Relaxed structures from a DFT study of these cases:
- Al on Ga's site with added H near the interface of amorphous SiO2 on amorphous InGaZnO4
- Al on Ga's site near the interface of amorphous SiO2 on amorphous InGaZnO4

They can include metastable forms and reference structures, such as a clean host or a free molecule. Learned potentials proposed many of the starting structures, and made any amorphous part.

A periodic cell (Ga20HIn20O150Si35Zn20, charge -1), relaxed in r2SCAN:
246
Lattice="11 0 0 0 11 0 0 0 26.3236" pbc="T T T"
O 4.756 10.312 0.04
O 7.616 9.974 0.134
Si 9.305 10.059 0.115
O 9.763 0.531 0.442
O 6.746 1.899 0.365
O 1.506 7.475 0.487
Zn 8.849 2.137 0.614
O 4.645 3.716 0.555
Zn 0.452 5.759 0.585
Ga 6.289 0.171 0.704
O 2.14 2.512 0.721
O 2.089 10.457 0.786
In 5.391 5.793 0.925
O 9.55 5.998 0.995
O 6.635 7.469 1.156
O 9.957 9.012 1.196
Ga 0.841 8.669 1.928
Zn 2.998 3.853 1.979
In 8.62 7.508 1.971
In 1.888 0.989 2.193
O 9.043 3.21 2.196
O 1.065 4.729 2.202
O 6.122 10.828 2.474
O 4.281 5.346 2.658
Zn 4.752 9.358 2.729
O 2.575 8.388 2.829
Ga 10.694 3.597 2.863
O 10.85 7.445 3.105
O 6.019 2.832 3.183
O 0.706 10.23 3.165
O 3.538 10.86 3.246
O 0.443 1.995 3.329
O 3.148 2.488 3.442
Zn 7.872 2.465 3.508
Zn 3.594 6.934 3.638
O 8.123 8.545 3.723
Ga 5.581 4.516 3.769
O 7.048 5.644 3.864
Zn 0.77 5.912 3.912
Zn 7.428 10.32 3.887
In 5.018 1.184 3.979
Ga 2.272 9.799 4.101
O 5.08 8.094 4.164
O 8.563 0.839 4.368
O 10.379 4.511 4.509
In 10.691 0.578 4.689
In 9.924 8.217 4.833
O 2.406 6.135 4.949
Zn 6.792 7.393 4.857
Ga 2.595 2.219 5.196
O 5.967 10.676 5.186
In 8.427 4.966 5.342
O 1.819 0.548 5.389
O 4.813 4.606 5.446
O 7.335 3.178 5.592
O 2.726 9.007 5.684
O 4.324 1.919 5.925
O 8.593 6.963 5.936
Zn 4.848 9.177 5.924
O 10.584 9.841 5.865
O 0.197 6.991 6.09
O 1.914 3.581 6.284
Zn 10.935 3.696 6.328
Ga 3.202 4.987 6.283
H 6.947 10.44 6.29
O 10.29 1.859 6.381
Ga 1.933 7.499 6.437
In 8.184 1.44 6.484
Ga 5.671 3.495 6.726
O 6.146 7.885 6.866
O 7.742 10.368 6.946
O 9.46 4.728 7.293
In 2.08 10.525 7.258
O 3.16 6.457 7.42
Ga 9.989 6.574 7.481
O 6.217 1.804 7.625
O 4.253 10.146 7.606
Ga 4.565 0.969 7.658
O 6.582 4.899 7.687
Ga 7.512 8.709 7.818
Zn 10.502 9.444 7.766
O 4.048 3.962 7.918
Zn 5.353 6.564 8.119
O 1.489 8.605 8.059
O 2.808 1.315 8.212
O 9.22 8.121 8.299
Zn 10.509 1.661 8.435
O 8.586 2.195 8.502
Ga 2.475 3.083 8.515
O 0.406 10.969 8.538
Ga 7.985 4.041 8.611
O 0.633 3.268 8.832
O 0.369 6.158 8.757
In 2.253 7.029 9.389
Ga 6.823 1.468 9.459
O 4.353 7.658 9.492
O 6.901 9.175 9.508
O 5.058 0.732 9.715
Ga 10.789 4.695 9.687
In 4.808 9.627 9.747
O 6.695 3.29 9.946
Zn 4.944 4.226 9.86
O 8.948 4.939 9.935
Zn 1.005 9.809 10.144
O 3.241 3.1 10.298
O 6.197 5.981 10.515
O 3.389 5.654 10.607
O 2.893 10.167 10.794
O 7.696 0.702 10.894
In 8.391 9.616 10.885
O 10.32 10.391 10.902
In 3.229 1.182 11.013
O 1.373 8.073 11.093
Ga 7.894 5.847 11.229
Ga 4.737 6.763 11.32
O 9.788 2.57 11.442
O 0.526 5.02 11.355
Zn 2.36 4.303 11.538
O 8.935 7.315 11.655
In 7.754 2.685 11.833
Ga 10.593 0.957 11.86
O 1.309 1.635 11.974
O 4.78 8.524 12.052
In 0.136 6.949 12.348
O 5.72 2.517 12.371
Zn 10.558 3.895 12.646
O 7.642 4.659 12.632
In 2.713 8.96 12.75
O 7.575 9.493 12.809
O 3.621 1.13 13.112
O 4.547 5.744 13.105
O 9.945 0.107 13.443
O 2.172 6.904 13.415
O 2.431 4.203 13.483
Zn 8.501 7.911 13.542
Ga 5.771 9.223 13.532
Si 5.129 1.56 13.576
O 5.949 0.154 13.697
Zn 7.927 0.234 13.651
O 10.224 5.552 13.67
O 10.386 8.428 13.691
O 1.373 10.177 13.784
In 5.954 4.262 13.895
Si 3.097 5.655 13.916
In 1.908 2.077 13.997
O 8.219 2.119 14.024
O 10.858 2.72 14.162
Si 10.834 9.914 14.156
O 6.664 7.787 14.421
O 4.093 9.23 14.527
O 5.127 2.571 14.811
Si 9.463 2.566 14.989
Si 9.752 5.478 15.212
O 3.396 5.679 15.511
O 8.655 6.669 15.464
O 9.088 4.046 15.555
O 6.344 5.333 15.551
Si 7.003 6.758 15.644
O 10.364 10.037 15.722
O 2.111 2.057 15.982
O 0.044 5.7 16.144
Si 4.055 9.713 16.089
O 9.717 1.562 16.23
O 5.381 10.609 16.302
O 2.744 10.549 16.505
O 7.9 10.765 16.52
Si 9.503 0.019 16.667
Si 3.585 5.138 17.028
Si 2.477 1.035 17.14
O 4.397 3.766 17.073
O 6.638 7.438 17.064
O 4.199 8.482 17.115
Si 6.512 0.201 17.265
O 6.325 1.804 17.399
Si 0.579 5.526 17.643
O 2.091 4.959 17.656
Si 4.974 2.549 17.933
Si 5.244 7.525 17.889
O 3.799 1.438 18.009
O 4.444 6.133 17.987
O 1.281 0.964 18.228
O 9.947 10.769 18.194
O 0.565 7.017 18.29
O 10.584 4.564 18.494
O 6.442 10.565 18.756
Si 10.934 0.726 19.054
O 10.077 2.08 19.291
O 5.717 8.097 19.339
O 5.373 3.112 19.409
O 2.599 8.127 19.62
Si 1.152 7.401 19.73
Si 10.341 3.591 19.762
Si 5.859 9.619 19.921
O 3.126 4.025 20.402
O 4.337 9.978 20.371
O 0.298 0.053 20.469
O 0.16 8.417 20.504
O 1.34 6.044 20.577
O 0.66 3.529 20.682
Si 4.705 3.86 20.657
O 9.111 4.126 20.693
O 5.266 5.368 20.87
Si 3.328 8.833 20.892
Si 1.786 4.585 21.083
Si 0.604 9.74 21.343
O 6.738 9.766 21.259
O 2.171 9.582 21.737
O 4.045 7.657 21.762
O 4.946 3.001 22.004
Si 5.021 6.408 22.085
Si 8.815 3.964 22.277
O 6.488 6.965 22.419
O 7.525 3.031 22.51
O 1.949 4.709 22.675
O 10.809 9.841 22.721
O 6.065 0.823 22.847
O 8.906 8.037 22.847
Si 6.741 10.352 22.791
Si 6.095 2.422 22.978
O 10.146 3.406 22.999
O 8.536 5.407 23.017
O 8.317 10.595 23.134
Si 7.856 6.882 23.233
O 4.39 5.558 23.34
Si 9.43 9.47 23.432
O 6.06 9.352 23.833
Si 2.927 5.068 23.897
O 5.759 2.876 24.493
Si 10.57 3.425 24.573
O 2.356 6.369 24.685
O 0.747 2.343 24.797
O 2.963 3.711 24.793
O 7.58 6.926 24.835
O 9.718 9.402 25.009
O 3.004 0.936 25.111
O 2.829 9.093 25.072
O 10.911 4.919 25.151
O 9.144 3.151 25.332
Si 2.249 2.373 25.429
In 8.705 5.257 25.639
Si 2.728 7.582 25.704
In 6.167 8.452 25.653
Si 3.151 10.486 25.892
Si 5.947 3.205 26.068
O 4.277 7.274 26.192
O 6.861 4.556 26.27

A periodic cell (Ga20HIn20O150Si35Zn20, charge +1), relaxed in HSE06:
246
Lattice="11 0 0 0 11 0 0 0 26.3236" pbc="T T T"
Si 9.316 10.081 0.108
O 4.741 10.284 0.095
O 7.625 9.95 0.208
O 6.717 1.88 0.408
O 9.743 0.541 0.496
O 1.571 7.462 0.518
Zn 8.835 2.155 0.605
O 4.663 3.739 0.556
Zn 0.456 5.776 0.561
Ga 6.276 0.145 0.721
O 2.179 2.475 0.72
O 2.09 10.409 0.802
In 5.417 5.775 0.9
O 9.547 6.01 0.976
O 6.658 7.441 1.127
O 10.017 9.023 1.15
In 8.645 7.569 1.847
Ga 0.932 8.718 1.882
Zn 3.016 3.842 1.959
In 1.873 0.979 2.174
O 9.057 3.204 2.213
O 1.066 4.716 2.186
O 6.068 10.822 2.511
O 4.328 5.367 2.659
Zn 4.632 9.348 2.716
O 2.692 8.445 2.835
Ga 10.699 3.61 2.866
O 10.968 7.483 3.08
O 0.741 10.247 3.13
O 6.021 2.837 3.223
O 0.444 2 3.312
O 3.516 10.894 3.303
O 3.132 2.495 3.439
Zn 7.88 2.518 3.528
O 8.187 8.571 3.607
Zn 3.619 6.937 3.68
Ga 5.576 4.52 3.795
Zn 7.492 10.331 3.78
In 4.982 1.218 3.925
O 7.046 5.61 3.897
Zn 0.812 5.908 3.866
Ga 2.244 9.829 4.148
O 5.108 8.118 4.215
O 8.53 0.859 4.37
O 10.377 4.538 4.502
In 10.67 0.618 4.649
Zn 6.846 7.422 4.774
In 9.962 8.19 4.757
O 2.41 6.127 4.941
Ga 2.587 2.179 5.191
O 6.015 10.593 5.182
O 1.78 0.523 5.381
In 8.445 5.017 5.376
O 4.794 4.562 5.463
O 7.365 3.222 5.611
O 2.674 8.975 5.704
O 10.601 9.847 5.719
O 8.559 7.03 5.805
O 4.313 1.824 5.863
Zn 4.792 9.028 6.016
H 6.535 10.73 5.989
O 0.17 7.036 6.111
O 10.277 1.904 6.336
O 1.922 3.558 6.255
Zn 10.935 3.746 6.341
Ga 3.183 4.985 6.274
In 8.195 1.49 6.498
Ga 1.874 7.511 6.533
Ga 5.69 3.536 6.762
O 6.173 7.918 6.985
O 8.053 10.503 7.167
O 9.477 4.848 7.285
In 1.982 10.489 7.26
O 2.987 6.365 7.456
Ga 10.018 6.686 7.539
Ga 4.508 0.972 7.638
O 6.184 1.807 7.58
Zn 9.972 9.888 7.552
O 4.242 10.149 7.571
O 6.625 4.921 7.691
O 4.052 3.879 7.903
Ga 7.477 8.871 7.85
O 2.731 1.29 8.105
O 9.184 8.195 8.237
O 1.602 8.629 8.171
Zn 10.488 1.722 8.438
Zn 5.721 6.615 8.438
O 0.279 10.975 8.445
O 8.58 2.283 8.471
Ga 2.44 3.044 8.462
Ga 7.987 4.068 8.639
O 0.613 3.332 8.748
O 0.359 6.232 8.812
Ga 6.744 1.502 9.428
In 2.312 6.992 9.42
O 4.362 7.65 9.515
O 6.851 9.218 9.558
O 4.988 0.748 9.65
Ga 10.806 4.737 9.678
In 4.737 9.636 9.718
O 6.638 3.318 9.919
Zn 4.839 4.095 9.855
O 8.972 4.928 9.943
Zn 0.908 9.647 10.01
O 3.131 3.017 10.255
O 6.316 6.16 10.447
O 3.516 5.559 10.569
O 2.854 10.141 10.736
O 7.667 0.736 10.795
In 8.342 9.701 10.919
O 10.302 10.366 10.868
In 3.148 1.131 11.042
O 1.401 8.006 11.106
Ga 7.95 5.853 11.247
O 0.555 4.987 11.34
Ga 4.792 6.741 11.339
O 9.787 2.503 11.444
Zn 2.385 4.289 11.533
O 8.991 7.293 11.684
In 7.764 2.632 11.841
Ga 10.599 0.895 11.895
O 1.293 1.599 12.013
O 4.76 8.502 12.065
O 5.737 2.476 12.329
In 0.153 6.915 12.378
Zn 10.584 3.84 12.628
O 7.611 4.621 12.57
In 2.714 8.916 12.758
O 7.583 9.499 12.827
O 3.626 1.138 13.09
O 4.588 5.715 13.074
O 9.938 0.037 13.446
O 2.215 6.859 13.391
Si 5.144 1.544 13.543
O 2.482 4.173 13.461
Ga 5.765 9.201 13.545
Zn 8.527 7.915 13.552
O 5.946 0.135 13.686
O 10.252 5.499 13.658
O 10.422 8.384 13.719
O 1.382 10.134 13.759
Zn 7.922 0.184 13.85
In 5.991 4.239 13.902
Si 3.143 5.623 13.906
In 1.932 2.075 14.026
O 8.251 2.094 14.014
O 10.878 2.685 14.154
Si 10.856 9.873 14.173
O 6.681 7.777 14.413
O 4.097 9.215 14.526
O 5.156 2.561 14.767
Si 9.489 2.548 14.988
Si 9.777 5.455 15.205
O 8.677 6.649 15.42
O 9.107 4.026 15.539
O 6.379 5.322 15.526
O 3.447 5.635 15.488
Si 7.031 6.744 15.634
O 10.386 10.021 15.731
O 2.128 2.003 15.99
O 0.053 5.686 16.145
Si 4.073 9.682 16.097
O 9.742 1.543 16.22
O 5.402 10.578 16.295
O 2.765 10.51 16.517
O 7.911 10.779 16.46
Si 9.521 0.008 16.67
Si 3.613 5.111 17.019
O 4.404 3.727 17.069
O 6.675 7.412 17.053
O 4.236 8.443 17.1
Si 2.485 0.99 17.158
Si 6.526 0.178 17.26
O 6.318 1.774 17.41
O 2.113 4.961 17.628
Si 0.596 5.512 17.644
Si 4.97 2.52 17.95
Si 5.282 7.492 17.879
O 3.798 1.41 18.024
O 4.485 6.1 17.963
O 1.276 0.909 18.224
O 9.926 10.762 18.199
O 0.571 6.994 18.298
O 10.616 4.538 18.492
O 6.492 10.521 18.737
Si 10.933 0.702 19.061
O 10.096 2.066 19.291
O 5.751 8.068 19.325
O 5.363 3.091 19.419
O 2.607 8.094 19.618
Si 1.16 7.377 19.737
Si 10.36 3.574 19.761
Si 5.878 9.591 19.901
O 4.352 9.95 20.324
O 3.134 4.015 20.441
O 0.288 0.029 20.474
O 0.177 8.397 20.512
O 1.345 6.025 20.588
O 0.668 3.512 20.693
Si 4.713 3.846 20.669
O 9.129 4.11 20.692
O 5.281 5.353 20.875
Si 3.343 8.818 20.869
Si 1.786 4.571 21.099
Si 0.626 9.722 21.34
O 6.725 9.747 21.258
O 2.197 9.578 21.716
O 4.068 7.655 21.754
O 4.97 2.998 22.019
Si 5.025 6.397 22.077
Si 8.833 3.953 22.271
O 6.487 6.947 22.448
O 7.546 3.028 22.527
O 1.933 4.7 22.696
O 10.847 9.809 22.732
Si 6.765 10.355 22.772
O 6.086 0.819 22.853
O 8.914 8.032 22.857
Si 6.119 2.414 22.979
O 10.157 3.396 23.007
O 8.557 5.396 23.022
O 8.346 10.6 23.07
Si 7.874 6.868 23.221
O 4.381 5.553 23.333
Si 9.444 9.476 23.403
Si 2.937 5.034 23.893
O 6.114 9.38 23.864
O 5.79 2.856 24.508
Si 10.577 3.417 24.571
O 2.381 6.309 24.743
O 0.744 2.332 24.828
O 2.981 3.667 24.784
O 7.605 6.905 24.832
O 9.684 9.453 24.992
O 2.992 0.892 25.127
O 2.85 9.058 25.082
O 10.904 4.908 25.161
O 9.151 3.153 25.335
Si 2.257 2.342 25.42
In 8.716 5.244 25.613
In 6.21 8.423 25.624
Si 2.77 7.548 25.708
Si 3.152 10.449 25.898
Si 5.959 3.194 26.073
O 4.324 7.261 26.189
O 6.889 4.53 26.299

A periodic cell (Ga20HIn20O150Si35Zn20, charge +1), relaxed in HSE06:
246
Lattice="11 0 0 0 11 0 0 0 26.3236" pbc="T T T"
O 4.757 10.312 0.032
Si 9.323 10.091 0.097
O 7.631 9.966 0.203
O 6.713 1.895 0.413
O 9.761 0.555 0.452
O 1.572 7.488 0.532
Zn 8.844 2.161 0.575
O 4.651 3.762 0.556
Zn 0.444 5.802 0.563
Ga 6.273 0.155 0.707
O 2.169 2.494 0.714
O 2.128 10.433 0.809
In 5.405 5.8 0.891
O 9.537 6.053 0.966
O 6.634 7.474 1.13
O 10.015 9.049 1.161
In 8.621 7.603 1.833
Zn 3.002 3.877 1.945
Ga 0.935 8.732 1.899
In 1.891 0.998 2.171
O 9.088 3.232 2.161
O 1.065 4.737 2.18
O 6.052 10.811 2.493
O 4.32 5.419 2.657
Zn 4.637 9.386 2.784
Ga 10.713 3.608 2.859
O 2.732 8.48 2.856
O 10.984 7.504 3.097
O 0.761 10.263 3.123
O 6.034 2.896 3.16
O 0.501 2.03 3.349
O 3.524 10.937 3.35
O 3.149 2.538 3.429
Zn 7.892 2.557 3.471
O 8.167 8.595 3.605
Zn 3.61 6.96 3.702
Zn 7.547 10.386 3.705
Ga 5.561 4.551 3.785
In 4.984 1.307 3.904
O 7.027 5.64 3.889
Zn 0.79 5.904 3.877
O 8.63 0.895 4.204
Ga 2.249 9.859 4.17
O 5.096 8.193 4.351
O 10.351 4.53 4.49
In 10.676 0.616 4.648
Zn 6.847 7.442 4.776
In 9.938 8.182 4.764
O 2.392 6.124 4.943
O 6.342 0.142 5.172
Ga 2.555 2.193 5.166
O 1.768 0.522 5.392
O 4.769 4.568 5.45
In 8.411 4.998 5.369
O 7.33 3.2 5.577
O 2.608 8.949 5.722
O 10.596 9.832 5.724
O 8.527 7.019 5.791
O 4.261 1.844 5.87
H 5.888 10.682 5.881
O 0.121 6.989 6.108
O 1.872 3.555 6.246
Zn 4.599 8.693 6.226
O 10.169 1.862 6.319
Zn 10.875 3.684 6.318
Ga 3.16 4.976 6.288
In 8.033 1.343 6.375
Ga 1.801 7.485 6.544
Ga 5.659 3.519 6.736
O 6.174 7.866 7.053
O 9.439 4.812 7.273
In 1.954 10.481 7.265
O 8.119 10.476 7.315
O 3.027 6.42 7.421
O 4.287 10.141 7.506
O 6.127 1.826 7.583
Ga 9.997 6.629 7.555
Zn 9.988 9.835 7.579
Ga 4.481 0.974 7.651
O 6.593 4.886 7.692
O 3.983 3.884 7.887
Ga 7.482 8.848 7.891
O 2.716 1.253 8.138
O 1.577 8.612 8.176
O 9.181 8.129 8.257
Zn 10.389 1.669 8.377
O 8.496 2.225 8.426
Ga 2.388 3.015 8.452
Zn 5.751 6.569 8.505
O 0.274 10.96 8.458
Ga 7.968 4.023 8.614
O 0.56 3.267 8.74
O 0.388 6.16 8.777
Ga 6.776 1.485 9.392
In 2.312 6.975 9.417
O 4.351 7.646 9.522
O 4.995 0.715 9.641
O 6.85 9.159 9.605
Ga 10.795 4.687 9.673
Zn 4.816 4.05 9.841
In 4.757 9.62 9.767
O 6.62 3.298 9.924
O 8.959 4.905 9.916
Zn 0.898 9.637 10.021
O 3.105 3 10.243
O 6.312 6.149 10.463
O 3.514 5.54 10.564
O 2.848 10.126 10.745
O 7.645 0.718 10.803
In 8.337 9.699 10.939
O 10.295 10.355 10.878
In 3.128 1.118 11.037
O 1.392 7.988 11.098
Ga 7.954 5.825 11.241
O 0.54 4.966 11.332
O 9.763 2.493 11.442
Ga 4.783 6.721 11.354
Zn 2.373 4.276 11.531
O 8.99 7.264 11.69
In 7.736 2.612 11.835
Ga 10.584 0.892 11.894
O 1.278 1.594 12.011
O 4.755 8.494 12.063
O 5.712 2.48 12.339
In 0.143 6.902 12.372
Zn 10.556 3.831 12.623
O 7.61 4.601 12.57
In 2.704 8.908 12.761
O 7.582 9.486 12.848
O 3.609 1.127 13.088
O 4.583 5.705 13.077
O 9.928 0.032 13.448
O 2.21 6.85 13.385
Si 5.124 1.533 13.546
O 2.477 4.164 13.458
Ga 5.759 9.191 13.548
Zn 8.52 7.892 13.555
O 5.933 0.127 13.672
O 10.25 5.489 13.658
O 10.415 8.376 13.714
O 1.372 10.126 13.759
Zn 7.91 0.176 13.87
In 5.986 4.218 13.906
Si 3.135 5.614 13.905
In 1.916 2.069 14.024
O 8.234 2.087 14.021
O 10.864 2.678 14.148
Si 10.845 9.865 14.171
O 6.661 7.756 14.411
O 4.088 9.209 14.525
O 5.139 2.543 14.775
Si 9.478 2.542 14.987
Si 9.77 5.448 15.203
O 8.665 6.639 15.411
O 9.102 4.02 15.541
O 6.372 5.303 15.528
O 3.437 5.632 15.488
Si 7.018 6.729 15.631
O 10.376 10.012 15.73
O 2.113 2 15.989
O 0.045 5.689 16.142
Si 4.066 9.683 16.094
O 9.74 1.539 16.218
O 5.393 10.585 16.284
O 7.902 10.784 16.445
O 2.757 10.508 16.516
Si 9.513 0.005 16.665
Si 3.603 5.112 17.02
O 4.393 3.729 17.073
O 6.67 7.397 17.052
O 4.239 8.447 17.1
Si 2.473 0.987 17.157
Si 6.518 0.183 17.25
O 6.309 1.776 17.41
O 2.103 4.963 17.629
Si 0.587 5.519 17.641
Si 5.279 7.491 17.879
O 3.787 1.409 18.022
Si 4.959 2.519 17.952
O 4.474 6.104 17.963
O 1.266 0.902 18.224
O 9.91 10.765 18.198
O 0.566 7.004 18.289
O 10.602 4.551 18.489
O 6.491 10.518 18.722
Si 10.918 0.707 19.058
O 10.088 2.075 19.284
O 5.751 8.07 19.324
O 5.349 3.089 19.423
O 2.602 8.111 19.604
Si 1.158 7.388 19.726
Si 10.346 3.584 19.757
Si 5.88 9.596 19.893
O 4.355 9.959 20.316
O 0.266 0.036 20.475
O 3.12 4.005 20.451
O 0.174 8.403 20.506
O 1.352 6.035 20.574
O 0.652 3.527 20.692
Si 4.701 3.846 20.673
O 9.112 4.118 20.685
O 5.259 5.357 20.872
Si 3.338 8.833 20.857
Si 1.774 4.581 21.097
O 6.731 9.767 21.246
Si 0.619 9.729 21.334
O 4.055 7.668 21.744
O 2.192 9.597 21.702
O 4.966 3.007 22.027
Si 5.01 6.408 22.07
Si 8.823 3.968 22.266
O 6.474 6.954 22.435
O 7.543 3.037 22.53
O 1.914 4.723 22.695
O 10.846 9.804 22.731
Si 6.77 10.366 22.764
O 6.089 0.829 22.861
O 8.901 8.038 22.851
Si 6.116 2.425 22.986
O 10.156 3.423 22.996
O 8.542 5.409 23.018
O 8.35 10.607 23.071
Si 7.855 6.879 23.217
O 4.362 5.574 23.331
Si 9.441 9.475 23.4
O 6.118 9.379 23.842
Si 2.918 5.059 23.892
O 5.786 2.872 24.515
Si 10.566 3.442 24.562
O 2.361 6.333 24.745
O 0.731 2.356 24.823
O 2.966 3.693 24.782
O 7.583 6.917 24.828
O 9.683 9.437 24.99
O 2.978 0.916 25.111
O 2.834 9.081 25.074
O 10.891 4.929 25.164
O 9.133 3.176 25.312
Si 2.243 2.365 25.414
In 8.705 5.263 25.614
In 6.192 8.447 25.615
Si 2.759 7.574 25.706
Si 3.158 10.474 25.879
Si 5.952 3.211 26.08
O 4.315 7.282 26.174
O 6.881 4.548 26.309

A periodic cell (Ga20HIn20O150Si35Zn20, charge -1), relaxed in HSE06:
246
Lattice="11 0 0 0 11 0 0 0 26.3236" pbc="T T T"
O 6.835 4.544 0.009
Si 9.261 10.07 0.128
O 4.717 10.346 0.094
O 7.574 9.968 0.195
O 9.71 0.54 0.443
O 6.681 1.889 0.417
O 4.601 3.744 0.534
O 1.483 7.502 0.531
Zn 8.805 2.151 0.618
Zn 0.387 5.812 0.62
O 2.081 2.54 0.702
Ga 6.256 0.155 0.792
O 2.015 10.492 0.755
In 5.362 5.791 0.917
O 9.487 6.076 1.045
O 6.64 7.435 1.144
O 9.92 9.025 1.201
Zn 2.911 3.899 1.957
In 8.579 7.586 2.049
Ga 0.754 8.68 1.99
In 1.764 1 2.141
O 9.002 3.218 2.206
O 0.986 4.769 2.23
O 4.252 5.388 2.642
O 6.121 10.876 2.587
Ga 10.636 3.629 2.89
O 2.432 8.404 2.904
Zn 4.773 9.442 2.888
O 3.447 10.872 3.135
O 5.987 2.928 3.153
O 10.704 7.503 3.178
O 0.627 10.279 3.153
O 0.371 2.012 3.317
O 3.049 2.493 3.35
Zn 7.815 2.474 3.515
Zn 3.493 6.959 3.632
In 4.891 1.286 3.75
Ga 5.534 4.58 3.789
O 8.032 8.639 3.776
O 7.045 5.627 3.872
Zn 0.633 5.971 4.016
Ga 2.2 9.875 4.117
O 5.037 8.068 4.179
O 8.484 0.888 4.382
O 10.301 4.5 4.537
Zn 7.259 10.333 4.462
In 10.618 0.61 4.678
O 2.332 6.154 4.931
Zn 6.768 7.352 4.874
In 9.815 8.311 4.923
Ga 2.555 2.242 5.138
O 1.834 0.55 5.303
O 5.433 10.82 5.276
In 8.377 4.942 5.399
O 4.806 4.782 5.461
O 7.278 3.162 5.649
O 4.391 2.173 5.67
O 2.638 9.009 5.688
O 8.538 6.941 5.866
O 10.689 9.881 5.879
Zn 4.728 8.982 6
O 0.125 7.034 6.084
O 1.876 3.607 6.16
Ga 3.143 5.028 6.257
O 10.238 1.836 6.365
Zn 10.901 3.669 6.392
In 8.112 1.361 6.547
Ga 1.82 7.552 6.515
O 7.889 10.228 6.458
Ga 5.596 3.533 6.692
Ga 4.698 0.723 6.902
O 6.132 7.829 6.874
O 9.454 4.787 7.29
In 2.021 10.502 7.251
O 2.951 6.415 7.429
Ga 9.973 6.631 7.511
O 6.117 1.67 7.636
Ga 7.476 8.876 7.638
O 4.231 10.06 7.614
O 2.999 1.292 7.73
O 6.594 4.883 7.67
O 4.002 3.942 7.847
Zn 10.076 9.889 7.753
O 9.144 8.15 8.181
O 1.552 8.621 8.166
O 8.567 2.264 8.425
Ga 2.509 2.891 8.395
Zn 5.736 6.613 8.399
Zn 10.442 1.655 8.462
O 0.506 0.053 8.564
Ga 7.957 4.005 8.582
O 0.663 3.256 8.683
H 8.951 10.711 8.727
O 0.327 6.172 8.785
O 6.802 9.334 9.3
In 2.287 6.958 9.386
Ga 6.465 1.488 9.513
O 4.353 7.62 9.514
Ga 10.823 4.646 9.633
In 4.706 9.623 9.683
Zn 4.776 4.106 9.759
O 6.551 3.322 9.89
O 8.973 4.777 9.938
O 4.948 0.628 10.075
Zn 0.988 9.664 10.061
O 3.125 2.916 10.198
O 6.378 6.221 10.402
In 8.396 9.947 10.517
O 3.538 5.511 10.55
O 7.638 0.878 10.788
O 2.824 10.1 10.85
O 10.403 10.36 10.96
O 1.429 7.935 11.089
In 3.227 1.09 11.185
Ga 8.002 5.838 11.171
O 0.585 4.921 11.299
Ga 4.82 6.723 11.287
O 9.866 2.469 11.449
Zn 2.401 4.207 11.477
O 9.14 7.167 11.607
In 7.817 2.732 11.747
Ga 10.703 0.89 11.94
O 1.381 1.619 12.111
O 4.782 8.458 12.061
In 0.176 6.859 12.348
O 5.798 2.525 12.399
O 7.578 9.54 12.447
O 7.648 4.657 12.54
Zn 10.641 3.812 12.632
In 2.738 8.877 12.741
O 4.625 5.712 13.049
O 3.709 1.167 13.239
Zn 8.562 8.058 13.252
O 2.533 4.159 13.427
O 2.24 6.84 13.397
Ga 5.836 9.239 13.435
O 10.004 0.036 13.488
Zn 8.006 0.206 13.47
Si 5.251 1.566 13.614
O 6.053 0.14 13.686
O 10.302 5.457 13.67
O 10.423 8.362 13.689
O 1.42 10.058 13.812
O 8.31 2.088 13.931
In 6.057 4.258 13.89
Si 3.186 5.611 13.873
In 1.994 2.129 14.098
O 10.927 2.677 14.185
Si 10.883 9.827 14.189
O 6.903 7.942 14.354
O 4.188 9.246 14.501
O 5.314 2.571 14.849
Si 9.506 2.514 14.959
Si 9.804 5.42 15.206
O 6.371 5.493 15.422
O 9.107 3.991 15.52
O 3.467 5.603 15.465
O 8.758 6.622 15.509
Si 7.138 6.856 15.574
O 10.395 9.964 15.746
O 2.147 2.087 16.072
O 0.109 5.595 16.135
Si 4.13 9.741 16.055
O 9.739 1.503 16.195
O 5.433 10.655 16.311
O 2.817 10.578 16.469
O 7.94 10.734 16.598
Si 9.541 10.972 16.673
Si 3.664 5.14 17.005
O 6.708 7.527 16.982
O 4.465 3.763 17.095
O 4.254 8.511 17.085
Si 2.54 1.022 17.181
Si 6.557 0.209 17.303
O 6.386 1.812 17.461
Si 0.635 5.496 17.637
O 2.176 5.01 17.657
Si 5.325 7.557 17.822
O 4.549 6.154 17.908
O 3.859 1.434 18.041
Si 5.025 2.549 17.97
O 10.02 10.742 18.191
O 1.367 0.892 18.284
O 0.546 6.99 18.271
O 10.673 4.52 18.506
O 6.446 10.583 18.794
Si 10.99 0.69 19.067
O 10.148 2.053 19.279
O 5.771 8.1 19.294
O 5.375 3.114 19.453
O 2.565 8.109 19.597
Si 1.122 7.384 19.711
Si 10.383 3.558 19.767
Si 5.854 9.605 19.919
O 4.319 9.936 20.338
O 0.292 0.029 20.501
O 3.128 4.042 20.467
O 0.138 8.397 20.499
O 1.313 6.031 20.558
O 0.669 3.513 20.734
Si 4.705 3.853 20.699
O 9.122 4.071 20.666
O 5.287 5.351 20.911
Si 3.304 8.805 20.863
Si 1.772 4.599 21.112
O 6.688 9.749 21.286
Si 0.593 9.706 21.354
O 4.019 7.631 21.729
O 2.161 9.544 21.731
O 4.939 2.99 22.042
Si 5.001 6.407 22.096
Si 8.795 3.961 22.247
O 7.52 3.015 22.501
O 6.442 7 22.458
O 1.904 4.783 22.701
O 10.809 9.79 22.742
Si 6.734 10.35 22.805
O 6.062 0.819 22.881
O 8.491 5.415 22.928
O 8.879 8.029 22.868
Si 6.1 2.415 22.998
O 10.112 3.441 23.018
O 8.318 10.592 23.098
Si 7.832 6.868 23.224
O 4.356 5.579 23.356
Si 9.411 9.462 23.433
Si 2.899 5.092 23.916
O 6.082 9.371 23.887
O 5.787 2.882 24.515
Si 10.519 3.468 24.588
O 0.699 2.386 24.801
O 2.933 3.713 24.774
O 2.35 6.368 24.757
O 7.561 6.883 24.829
O 9.65 9.417 25.018
O 2.968 0.953 25.115
O 2.826 9.101 25.107
O 10.838 4.958 25.188
Si 2.206 2.388 25.415
O 9.1 3.191 25.355
In 8.664 5.28 25.717
In 6.176 8.443 25.672
Si 2.709 7.601 25.754
Si 3.123 10.51 25.913
Si 5.917 3.202 26.094
O 4.264 7.297 26.237
